Relaxed structures from a DFT study of interstitial H in CaF2 (Fm-3m)

They can include metastable forms and reference structures, such as a clean host or a free molecule. Learned potentials proposed many of the starting structures, and made any amorphous part.

A periodic cell (Ca40F80H, charge +1), relaxed in HSE06:
121
Lattice="-5.4676 8.2014 8.2014 -8.2014 8.2014 -5.4676 -8.2014 -5.4676 8.2014" pbc="T T T"
F -6.846 6.842 -4.13
F -6.862 4.072 -1.396
F -4.102 4.073 -1.395
F -9.585 6.828 -1.38
F -6.844 6.82 -1.406
F -9.571 9.568 -1.383
Ca -5.482 5.393 -0.075
Ca -2.756 2.733 0.024
Ca -10.957 5.47 0.002
Ca -8.233 8.187 -0.039
Ca -10.937 10.945 -0.01
F -1.366 1.376 1.343
F -6.866 6.738 1.27
F -6.846 1.338 1.374
F -4.108 1.359 1.366
F -12.307 4.091 1.378
F -9.585 4.088 1.36
F -6.844 4.062 1.352
F -4.11 4.075 1.358
F -12.297 6.838 1.37
F -9.574 6.831 1.363
F -12.286 9.58 1.372
F -9.564 9.577 1.355
F -12.299 12.322 1.353
Ca -2.732 0.009 2.723
Ca -10.933 2.723 2.742
Ca -5.477 2.727 2.729
Ca -8.233 5.429 2.719
Ca -10.913 8.199 2.731
Ca -13.654 10.952 2.734
Ca -8.201 -0.006 2.75
Ca -13.637 5.481 2.771
F -6.838 6.864 4.032
F -4.106 -1.355 4.091
F -9.567 1.343 4.11
F -12.31 1.366 4.093
F -6.833 1.355 4.109
F -4.098 1.383 4.1
F -15.034 4.11 4.088
F -12.299 4.1 4.116
F -9.571 4.085 4.1
F -6.836 4.112 4.091
F -4.102 4.124 4.091
F -15.027 6.849 4.139
F -12.286 6.84 4.112
F -9.564 6.823 4.109
F -15.008 9.596 4.128
F -12.244 9.565 4.097
F -9.423 9.561 4.093
F -15.041 12.308 4.098
F -12.297 12.304 4.093
F -15.039 15.049 4.08
F -6.831 -1.397 4.168
Ca -5.468 5.473 5.45
Ca -13.684 13.668 5.45
Ca -10.957 0.024 5.466
Ca -5.436 0.038 5.481
Ca -13.678 2.729 5.461
Ca -8.192 2.74 5.471
Ca -16.394 5.472 5.473
Ca -10.937 5.458 5.477
Ca -13.654 8.202 5.484
Ca -8.225 8.156 5.504
Ca -16.413 10.949 5.481
Ca -10.925 10.92 5.452
Ca -8.197 -2.488 5.712
F -6.831 -4.033 6.803
F -12.312 1.359 6.809
F -9.559 1.392 6.842
F -6.825 1.405 6.849
F -15.038 4.091 6.846
F -9.561 4.108 6.834
F -6.824 4.129 6.826
F -17.762 6.834 6.841
F -9.565 6.828 6.84
F -6.827 6.862 6.808
F -9.568 9.548 6.831
F -15.041 9.566 6.84
F -12.297 9.561 6.836
F -17.914 12.309 6.841
F -15.094 12.305 6.837
F -9.593 -1.274 6.927
F -6.804 -1.271 6.93
F -12.304 4.091 6.858
F -15.025 6.826 6.862
F -12.299 6.821 6.854
F -17.77 9.57 6.853
Ca -8.201 -5.451 8.195
Ca -10.913 2.734 8.176
Ca -13.67 5.45 8.207
Ca -8.191 5.467 8.199
Ca -16.392 8.199 8.2
Ca -10.946 8.202 8.203
Ca -19.113 10.898 8.246
Ca -13.684 10.918 8.2
Ca -8.188 0.074 8.275
F -12.277 1.273 9.474
F -20.511 9.594 9.54
F -9.559 -1.359 9.593
F -9.567 1.394 9.595
F -15.039 4.032 9.598
F -12.301 4.037 9.613
F -9.569 4.12 9.57
F -17.766 6.84 9.561
F -15.029 6.809 9.595
F -12.309 6.807 9.593
F -9.572 6.841 9.562
F -15.039 9.548 9.581
F -17.773 9.562 9.574
Ca -13.674 2.488 10.689
Ca -10.913 -0.025 10.935
Ca -16.427 5.505 10.889
Ca -10.911 5.513 10.897
Ca -19.147 8.203 10.935
F -12.301 1.412 12.238
F -14.786 4.094 12.294
H -13.667 4.1 12.301
F -12.549 4.107 12.308
F -17.769 6.832 12.282
F -15.037 6.79 12.365
F -15.037 4.164 14.991

A periodic cell (Ca40F80H, charge -1), relaxed in HSE06:
121
Lattice="-5.4676 8.2014 8.2014 -8.2014 8.2014 -5.4676 -8.2014 -5.4676 8.2014" pbc="T T T"
F -6.831 6.836 -4.099
F -6.831 4.103 -1.366
F -4.105 4.107 -1.356
F -9.572 6.821 -1.381
F -6.838 6.829 -1.373
F -9.576 9.563 -1.37
Ca -8.199 2.726 0.011
Ca -2.712 2.737 -0.005
Ca -10.948 5.463 -0.014
Ca -5.472 5.476 0.02
Ca -8.225 8.181 -0.021
Ca -10.922 10.94 0.014
F -6.831 1.379 1.365
F -4.091 1.369 1.364
F -1.362 1.363 1.376
F -12.292 4.099 1.369
F -9.564 4.11 1.363
F -6.834 4.1 1.37
F -4.102 4.091 1.369
F -12.294 6.84 1.37
F -9.576 6.832 1.362
F -6.837 6.824 1.367
F -12.299 9.582 1.381
F -9.58 9.569 1.367
F -12.311 12.305 1.369
Ca -2.747 -0.014 2.729
Ca -10.913 2.729 2.736
Ca -5.477 2.72 2.735
Ca -13.678 5.469 2.72
Ca -8.192 5.482 2.733
Ca -10.922 8.216 2.739
Ca -13.675 10.938 2.736
F -4.089 -1.367 4.1
F -12.307 1.379 4.106
F -9.567 1.381 4.097
F -6.832 1.378 4.1
F -4.093 1.37 4.106
F -15.035 4.104 4.1
F -12.303 4.104 4.091
F -9.568 4.111 4.098
F -6.835 4.101 4.098
F -4.105 4.092 4.104
F -15.036 6.832 4.101
F -12.307 6.839 4.091
F -9.578 6.832 4.103
F -6.838 6.823 4.102
F -15.04 9.567 4.099
F -12.311 9.571 4.103
F -9.582 9.57 4.101
F -15.03 12.302 4.1
F -12.308 12.302 4.101
F -15.027 15.033 4.098
F -6.75 -1.282 4.186
Ca -8.197 2.725 5.447
Ca -10.959 0.019 5.486
Ca -5.445 0.021 5.488
Ca -13.674 2.754 5.476
Ca -16.394 5.467 5.482
Ca -10.957 5.465 5.473
Ca -5.47 5.476 5.456
Ca -13.672 8.19 5.476
Ca -8.218 8.179 5.486
Ca -16.414 10.948 5.462
Ca -10.925 10.94 5.455
Ca -13.663 13.667 5.465
F -6.831 -4.102 6.846
F -9.567 -1.37 6.849
F -6.832 -1.367 6.845
F -12.312 1.374 6.842
F -9.559 1.36 6.827
F -6.831 1.373 6.84
F -15.039 4.101 6.823
F -12.303 4.104 6.82
F -9.564 4.095 6.823
F -6.838 4.099 6.833
F -17.78 6.837 6.832
F -15.039 6.836 6.823
F -12.306 6.839 6.819
F -9.575 6.825 6.838
F -6.837 6.826 6.842
F -17.777 9.572 6.825
F -15.039 9.577 6.826
F -12.299 9.577 6.826
F -9.561 9.578 6.831
F -17.756 12.302 6.832
F -15.027 12.3 6.832
Ca -8.199 -5.456 8.193
Ca -8.197 -0.02 8.193
Ca -10.912 2.715 8.183
Ca -8.212 5.463 8.214
Ca -16.419 8.22 8.178
Ca -10.919 8.225 8.182
Ca -19.121 10.917 8.224
Ca -13.669 5.468 8.336
F -15.121 4.016 9.483
F -12.216 4.016 9.484
F -15.121 6.92 9.484
F -12.217 6.919 9.483
F -9.568 -1.369 9.578
F -12.304 1.353 9.571
F -9.564 1.356 9.562
F -9.553 4.098 9.565
F -17.784 6.835 9.57
F -9.554 6.833 9.567
F -20.501 9.56 9.576
F -17.763 9.565 9.578
F -15.032 9.584 9.564
Ca -10.957 0.006 10.932
Ca -13.669 2.868 10.935
Ca -16.268 5.467 10.934
H -13.67 5.469 10.934
Ca -11.07 5.469 10.936
Ca -13.669 8.066 10.935
Ca -19.126 8.189 10.94
F -12.306 1.352 12.306
F -17.785 6.838 12.305
F -15.12 4.017 12.387
F -12.218 4.016 12.386
F -15.123 6.919 12.387
Ca -13.669 5.468 13.535
F -15.032 4.097 15.051

A periodic cell (Ca40F80H, charge +1), relaxed in DD-r2SCAN (45.6% exact exchange):
121
Lattice="-5.4035 8.1053 8.1053 -8.1053 8.1053 -5.4035 -8.1053 -5.4035 8.1053" pbc="T T T"
F -6.765 6.762 -4.076
F -6.779 4.024 -1.379
F -4.052 4.026 -1.377
F -9.474 6.748 -1.362
F -6.763 6.741 -1.384
F -9.46 9.457 -1.365
Ca -5.417 5.333 -0.07
Ca -2.723 2.702 0.023
Ca -10.828 5.405 0.002
Ca -8.136 8.091 -0.035
Ca -10.808 10.817 -0.008
F -1.349 1.36 1.328
F -9.474 4.041 1.345
F -6.763 4.019 1.338
F -4.062 4.032 1.345
F -6.789 6.662 1.259
F -9.463 6.751 1.348
F -9.449 9.464 1.341
F -12.156 12.176 1.338
F -6.765 1.327 1.359
F -4.061 1.345 1.351
F -12.165 4.044 1.362
F -12.152 6.758 1.355
F -12.14 9.468 1.358
Ca -8.105 -0.005 2.717
Ca -2.701 0.009 2.692
Ca -10.806 2.691 2.711
Ca -5.412 2.696 2.699
Ca -13.478 5.418 2.738
Ca -8.136 5.368 2.688
Ca -10.786 8.104 2.701
Ca -13.495 10.822 2.704
F -4.06 -1.34 4.045
F -12.166 1.35 4.047
F -14.858 4.061 4.04
F -6.757 4.066 4.044
F -4.054 4.075 4.044
F -6.757 6.788 3.99
F -9.321 9.45 4.047
F -12.108 9.452 4.049
F -12.152 12.159 4.048
F -14.862 14.872 4.035
F -6.753 -1.385 4.116
F -9.455 1.328 4.062
F -6.753 1.338 4.062
F -4.049 1.366 4.052
F -9.46 4.038 4.054
F -12.155 4.052 4.068
F -9.449 6.744 4.061
F -14.851 6.768 4.086
F -12.14 6.761 4.065
F -14.835 9.484 4.081
F -14.866 12.163 4.052
Ca -10.828 0.023 5.405
Ca -5.373 0.035 5.418
Ca -13.518 2.699 5.399
Ca -8.097 2.707 5.407
Ca -16.202 5.407 5.409
Ca -10.808 5.395 5.414
Ca -5.404 5.408 5.389
Ca -13.495 8.107 5.419
Ca -8.125 8.063 5.438
Ca -16.221 10.821 5.418
Ca -10.797 10.793 5.39
Ca -13.523 13.507 5.389
Ca -8.101 -2.467 5.639
F -6.753 -3.99 6.721
F -12.168 1.345 6.734
F -6.744 4.077 6.747
F -6.747 6.777 6.733
F -9.483 -1.261 6.845
F -6.72 -1.258 6.848
F -9.447 1.371 6.761
F -6.746 1.384 6.768
F -14.862 4.044 6.768
F -12.16 4.044 6.778
F -9.448 4.058 6.755
F -14.849 6.747 6.779
F -12.156 6.742 6.773
F -9.454 6.748 6.761
F -17.554 6.755 6.761
F -9.453 9.438 6.752
F -17.565 9.458 6.773
F -14.866 9.455 6.76
F -12.152 9.451 6.756
F -17.696 12.164 6.761
F -14.91 12.161 6.759
Ca -8.105 -5.389 8.101
Ca -10.787 2.701 8.083
Ca -13.51 5.389 8.111
Ca -8.096 5.403 8.104
Ca -16.201 8.103 8.105
Ca -10.817 8.106 8.107
Ca -18.893 10.773 8.148
Ca -13.523 10.792 8.104
Ca -8.092 0.07 8.176
F -12.131 1.26 9.366
F -20.271 9.478 9.434
F -9.447 -1.345 9.477
F -9.457 1.377 9.483
F -14.862 3.99 9.49
F -12.159 3.995 9.503
F -9.46 4.07 9.459
F -14.852 6.732 9.48
F -12.166 6.731 9.479
F -17.559 6.76 9.451
F -9.459 6.76 9.451
F -14.862 9.438 9.469
F -17.564 9.45 9.463
Ca -13.514 2.467 10.573
Ca -10.787 -0.023 10.807
Ca -16.23 5.438 10.766
Ca -10.788 5.445 10.773
Ca -18.922 8.107 10.808
F -12.159 1.397 12.101
F -17.558 6.752 12.141
F -14.614 4.047 12.153
H -13.508 4.052 12.159
F -12.402 4.058 12.164
F -14.859 6.708 12.216
F -14.859 4.11 14.814

A periodic cell (Ca40F80H, charge -1), relaxed in DD-r2SCAN (45.6% exact exchange):
121
Lattice="-5.4035 8.1053 8.1053 -8.1053 8.1053 -5.4035 -8.1053 -5.4035 8.1053" pbc="T T T"
F -6.751 6.756 -4.051
F -9.461 6.74 -1.366
F -6.758 6.748 -1.358
F -9.465 9.451 -1.356
F -6.751 4.054 -1.35
F -4.058 4.059 -1.34
Ca -8.103 2.694 0.01
Ca -2.681 2.705 -0.006
Ca -10.82 5.399 -0.013
Ca -5.408 5.412 0.019
Ca -8.129 8.085 -0.021
Ca -10.794 10.812 0.012
F -6.752 1.361 1.35
F -4.043 1.355 1.348
F -9.452 4.061 1.347
F -9.465 6.75 1.346
F -1.347 1.347 1.359
F -4.054 4.044 1.352
F -12.148 4.05 1.354
F -6.754 4.053 1.353
F -6.757 6.746 1.351
F -12.15 6.76 1.355
F -12.153 9.471 1.365
F -9.466 9.457 1.351
F -12.166 12.161 1.353
Ca -2.715 -0.013 2.696
Ca -10.787 2.696 2.704
Ca -5.412 2.689 2.702
Ca -13.517 5.404 2.688
Ca -8.097 5.417 2.701
Ca -10.794 8.118 2.706
Ca -13.513 10.81 2.704
F -9.455 1.363 4.049
F -12.159 4.055 4.043
F -6.755 4.053 4.049
F -12.162 6.758 4.044
F -14.852 14.858 4.049
F -4.043 -1.351 4.052
F -6.67 -1.265 4.137
F -12.164 1.363 4.058
F -6.752 1.361 4.051
F -4.044 1.355 4.057
F -4.057 4.045 4.056
F -14.86 4.056 4.052
F -9.455 4.062 4.05
F -6.757 6.745 4.053
F -14.86 6.752 4.053
F -9.466 6.751 4.055
F -14.863 9.455 4.051
F -12.166 9.459 4.055
F -9.468 9.458 4.052
F -14.854 12.158 4.052
F -12.163 12.158 4.052
Ca -10.83 0.019 5.422
Ca -5.38 0.021 5.424
Ca -13.514 2.721 5.412
Ca -8.101 2.694 5.384
Ca -16.202 5.403 5.416
Ca -10.828 5.401 5.409
Ca -5.406 5.412 5.393
Ca -13.511 8.095 5.411
Ca -8.122 8.083 5.422
Ca -16.221 10.819 5.398
Ca -10.797 10.812 5.391
Ca -13.504 13.506 5.4
F -9.445 1.344 6.747
F -9.451 4.047 6.742
F -14.862 4.054 6.745
F -12.16 4.056 6.742
F -14.862 6.755 6.744
F -12.162 6.758 6.741
F -17.569 9.461 6.743
F -14.863 9.465 6.745
F -12.155 9.465 6.745
F -9.449 9.467 6.75
F -6.752 -4.053 6.764
F -9.455 -1.354 6.766
F -6.752 -1.352 6.763
F -12.169 1.358 6.761
F -6.751 1.357 6.76
F -6.758 4.051 6.753
F -9.463 6.744 6.758
F -6.757 6.746 6.763
F -17.572 6.757 6.75
F -17.55 12.158 6.752
F -14.851 12.155 6.752
Ca -8.103 -5.393 8.097
Ca -8.101 -0.019 8.096
Ca -10.784 2.683 8.086
Ca -8.116 5.399 8.117
Ca -16.227 8.124 8.082
Ca -10.791 8.128 8.086
Ca -18.896 10.788 8.128
Ca -13.509 5.404 8.234
F -14.944 3.968 9.371
F -12.073 3.969 9.371
F -14.944 6.839 9.372
F -12.074 6.839 9.371
F -9.455 -1.352 9.465
F -12.16 1.339 9.459
F -9.451 1.339 9.45
F -9.444 4.051 9.454
F -17.573 6.755 9.458
F -9.445 6.752 9.456
F -20.261 9.447 9.465
F -17.555 9.452 9.466
F -14.855 9.469 9.453
Ca -10.828 0.006 10.804
Ca -13.509 2.832 10.807
Ca -16.081 5.403 10.806
H -13.508 5.402 10.808
Ca -10.937 5.404 10.808
Ca -13.509 7.976 10.807
Ca -18.902 8.094 10.812
F -12.162 1.338 12.161
F -14.944 3.969 12.242
F -12.074 3.968 12.241
F -17.574 6.757 12.16
F -14.945 6.839 12.241
Ca -13.509 5.404 13.379
F -14.856 4.05 14.872

A periodic cell (Ca40F80H, charge +1), relaxed in r2SCAN:
121
Lattice="-5.4383 8.1575 8.1575 -8.1575 8.1575 -5.4383 -8.1575 -5.4383 8.1575" pbc="T T T"
F -6.809 6.806 -4.104
F -6.824 4.05 -1.388
F -4.078 4.051 -1.387
F -9.535 6.791 -1.371
F -6.807 6.784 -1.394
F -9.521 9.518 -1.374
Ca -5.452 5.366 -0.072
Ca -2.74 2.718 0.024
Ca -10.898 5.44 0.002
Ca -8.189 8.144 -0.036
Ca -10.878 10.887 -0.008
F -1.358 1.369 1.338
F -6.807 4.044 1.346
F -6.832 6.703 1.266
F -9.511 9.526 1.349
F -12.234 12.255 1.346
F -6.809 1.334 1.368
F -4.087 1.353 1.36
F -12.242 4.07 1.371
F -9.535 4.067 1.354
F -4.088 4.057 1.353
F -12.23 6.801 1.364
F -9.523 6.794 1.356
F -12.219 9.529 1.366
Ca -8.157 -0.006 2.736
Ca -2.718 0.009 2.709
Ca -10.875 2.709 2.728
Ca -5.448 2.713 2.716
Ca -8.189 5.402 2.706
Ca -10.855 8.156 2.718
Ca -13.582 10.892 2.721
Ca -13.565 5.452 2.756
F -6.801 6.829 4.015
F -6.795 -1.391 4.143
F -4.085 -1.348 4.071
F -9.516 1.337 4.088
F -6.796 1.347 4.088
F -12.245 1.359 4.072
F -4.075 1.374 4.078
F -14.954 4.087 4.067
F -12.233 4.078 4.094
F -9.521 4.064 4.08
F -6.8 4.091 4.07
F -4.08 4.101 4.07
F -14.947 6.812 4.114
F -12.219 6.804 4.091
F -9.511 6.787 4.088
F -14.929 9.546 4.108
F -12.184 9.513 4.075
F -9.38 9.51 4.072
F -14.961 12.242 4.077
F -12.23 12.238 4.074
F -14.958 14.969 4.06
Ca -10.898 0.023 5.438
Ca -13.605 2.715 5.433
Ca -8.148 2.724 5.442
Ca -16.306 5.442 5.444
Ca -10.878 5.429 5.449
Ca -5.439 5.444 5.423
Ca -10.866 10.862 5.424
Ca -13.61 13.594 5.423
Ca -5.407 0.036 5.452
Ca -8.178 8.114 5.474
Ca -13.582 8.159 5.455
Ca -16.326 10.891 5.454
Ca -8.153 -2.48 5.678
F -6.795 -4.015 6.767
F -12.246 1.353 6.777
F -9.508 1.381 6.805
F -6.789 1.394 6.812
F -14.957 4.07 6.811
F -12.238 4.069 6.821
F -9.509 4.085 6.798
F -6.787 4.104 6.79
F -17.666 6.798 6.805
F -14.944 6.79 6.824
F -12.234 6.784 6.817
F -9.514 6.792 6.804
F -6.79 6.822 6.776
F -17.677 9.519 6.817
F -14.961 9.515 6.804
F -12.23 9.511 6.8
F -9.515 9.498 6.796
F -17.811 12.243 6.805
F -15.007 12.24 6.802
F -9.544 -1.268 6.89
F -6.764 -1.265 6.893
Ca -10.856 2.72 8.134
Ca -8.157 -5.422 8.152
Ca -8.144 0.072 8.23
Ca -13.597 5.422 8.163
Ca -8.147 5.438 8.156
Ca -16.305 8.155 8.157
Ca -10.887 8.158 8.16
Ca -19.013 10.841 8.201
Ca -13.61 10.861 8.156
F -12.209 1.267 9.425
F -9.508 -1.353 9.539
F -9.518 1.387 9.545
F -14.958 4.015 9.549
F -9.519 4.097 9.519
F -17.672 6.804 9.512
F -14.948 6.775 9.541
F -12.244 6.774 9.54
F -9.52 6.803 9.512
F -20.401 9.54 9.494
F -17.678 9.511 9.523
F -14.958 9.498 9.531
F -12.236 4.02 9.562
Ca -13.601 2.48 10.638
Ca -16.336 5.474 10.834
Ca -10.856 5.482 10.841
Ca -10.856 -0.024 10.878
Ca -19.044 8.159 10.878
F -12.236 1.405 12.178
F -14.72 4.073 12.231
H -13.594 4.079 12.236
F -12.47 4.084 12.242
F -17.673 6.796 12.218
F -14.956 6.753 12.295
F -14.956 4.137 14.911

A periodic cell (Ca40F80H, charge -1), relaxed in r2SCAN:
121
Lattice="-5.4383 8.1575 8.1575 -8.1575 8.1575 -5.4383 -8.1575 -5.4383 8.1575" pbc="T T T"
F -6.795 6.8 -4.077
F -6.795 4.081 -1.359
F -9.523 6.783 -1.375
F -6.802 6.792 -1.366
F -9.525 9.512 -1.364
F -4.084 4.085 -1.348
Ca -8.155 2.711 0.011
Ca -2.698 2.722 -0.006
Ca -10.89 5.433 -0.014
Ca -5.443 5.447 0.019
Ca -8.182 8.136 -0.022
Ca -10.863 10.882 0.013
F -6.796 1.369 1.359
F -4.069 1.363 1.356
F -1.356 1.356 1.367
F -12.226 4.076 1.363
F -9.513 4.087 1.356
F -6.798 4.078 1.362
F -4.08 4.07 1.361
F -12.228 6.803 1.363
F -9.525 6.794 1.354
F -6.8 6.79 1.36
F -12.23 9.532 1.374
F -9.526 9.518 1.36
F -12.244 12.24 1.361
Ca -2.733 -0.013 2.713
Ca -10.855 2.713 2.722
Ca -5.447 2.706 2.72
Ca -13.604 5.439 2.705
Ca -8.149 5.452 2.718
Ca -10.863 8.171 2.724
Ca -13.601 10.88 2.722
F -4.07 -1.36 4.078
F -12.241 1.371 4.084
F -9.515 1.371 4.075
F -6.796 1.368 4.077
F -4.071 1.364 4.083
F -14.955 4.082 4.078
F -12.237 4.081 4.069
F -9.516 4.088 4.076
F -6.798 4.079 4.075
F -4.083 4.071 4.082
F -14.956 6.795 4.079
F -12.24 6.802 4.07
F -9.527 6.795 4.081
F -6.8 6.789 4.079
F -14.959 9.516 4.077
F -12.244 9.52 4.081
F -9.528 9.52 4.078
F -14.95 12.236 4.078
F -12.241 12.237 4.078
F -14.947 14.953 4.075
F -6.714 -1.275 4.163
Ca -13.601 2.739 5.447
Ca -8.153 2.711 5.418
Ca -10.898 5.435 5.444
Ca -5.441 5.447 5.427
Ca -13.598 8.147 5.446
Ca -16.326 10.889 5.433
Ca -10.866 10.882 5.426
Ca -13.591 13.593 5.435
Ca -10.9 0.019 5.457
Ca -5.414 0.021 5.459
Ca -16.306 5.438 5.452
Ca -8.174 8.134 5.457
F -6.796 -4.079 6.807
F -9.515 -1.363 6.809
F -6.796 -1.361 6.806
F -12.248 1.368 6.805
F -9.506 1.352 6.79
F -6.794 1.366 6.804
F -14.958 4.08 6.789
F -12.238 4.083 6.786
F -9.512 4.073 6.786
F -6.801 4.077 6.796
F -17.685 6.801 6.794
F -14.958 6.798 6.788
F -12.241 6.801 6.785
F -9.525 6.787 6.802
F -6.801 6.79 6.806
F -17.683 9.522 6.786
F -14.958 9.526 6.789
F -12.233 9.526 6.789
F -9.509 9.528 6.793
F -17.664 12.237 6.795
F -14.947 12.233 6.795
Ca -8.155 -5.427 8.149
Ca -8.153 -0.02 8.148
Ca -10.853 2.7 8.138
Ca -16.332 8.177 8.134
Ca -10.86 8.181 8.138
Ca -8.169 5.433 8.169
Ca -19.018 10.858 8.181
Ca -13.596 5.438 8.289
F -15.039 3.994 9.432
F -12.151 3.995 9.433
F -15.039 6.882 9.433
F -12.153 6.882 9.433
F -9.516 -1.361 9.526
F -12.238 1.349 9.52
F -9.512 1.348 9.511
F -9.505 4.077 9.515
F -17.685 6.798 9.519
F -9.506 6.796 9.517
F -20.391 9.509 9.525
F -17.667 9.512 9.528
F -14.95 9.53 9.514
Ca -10.898 0.006 10.873
Ca -13.596 2.851 10.876
Ca -16.182 5.438 10.875
H -13.596 5.438 10.876
Ca -11.009 5.439 10.877
Ca -13.596 8.026 10.876
Ca -19.023 8.145 10.881
F -12.241 1.347 12.239
F -17.687 6.8 12.238
F -15.039 3.995 12.32
F -12.153 3.995 12.319
F -15.041 6.882 12.32
Ca -13.596 5.439 13.464
F -14.95 4.076 14.967
